Relaxed point defects in YPdZn (Pnma)

Each is one defect in a periodic cell, named by the atoms that it adds and removes. Nearby atoms may have rearranged, and its site needn't be the most stable one. Unless it was free, the lattice is the bulk crystal's, which may come from another functional.

One Zn vacancy (Pd16Y16Zn15), relaxed in r2SCAN:
47
Lattice="-6.9738 0 8.0733 6.9738 -8.2692 0 13.9476 -16.5385 16.1467" pbc="T T T"
Pd 1.711 -5.158 3.093
Zn 5.944 -9.342 3.496
Zn 0.971 -3.106 4.582
Pd 5.298 -7.236 4.929
Y 3.206 -5.188 5.567
Y -3.768 -1.014 5.567
Y 6.722 -9.256 6.485
Y -0.292 -5.184 6.535
Pd 8.763 -11.396 7.136
Pd 1.771 -7.236 7.146
Zn 4.487 -7.236 7.522
Zn -2.496 -3.085 7.533
Zn 9.465 -13.472 8.613
Zn 2.491 -9.268 8.613
Pd 5.207 -9.298 8.983
Pd -1.81 -5.155 9.011
Y 7.255 -11.392 9.615
Y 0.281 -7.236 9.691
Y 10.77 -15.505 10.549
Y 3.752 -11.303 10.573
Pd 8.648 -13.45 11.202
Pd 1.674 -9.29 11.202
Zn 12.981 -17.567 11.574
Zn 5.944 -13.398 11.57
Zn 7.945 -11.365 12.655
Pd 12.233 -15.505 13.035
Pd 5.251 -11.349 13.056
Y 10.174 -13.443 13.665
Y 3.2 -9.297 13.665
Y 13.655 -17.557 14.608
Y 6.722 -13.484 14.558
Pd 15.737 -19.614 15.209
Pd 8.812 -15.505 15.312
Zn 11.478 -15.505 15.605
Zn 4.478 -11.386 15.607
Zn 16.448 -21.657 16.69
Zn 9.474 -17.622 16.69
Pd 12.137 -17.586 17.085
Pd 5.207 -13.443 17.056
Y 14.229 -19.618 17.688
Y 7.26 -15.505 17.692
Y 17.729 -23.774 18.623
Y 10.726 -19.707 18.646
Pd 8.685 -17.582 19.24
Zn 12.981 -21.712 19.647
Zn 7.944 -15.505 20.709
Pd 12.224 -19.661 21.129
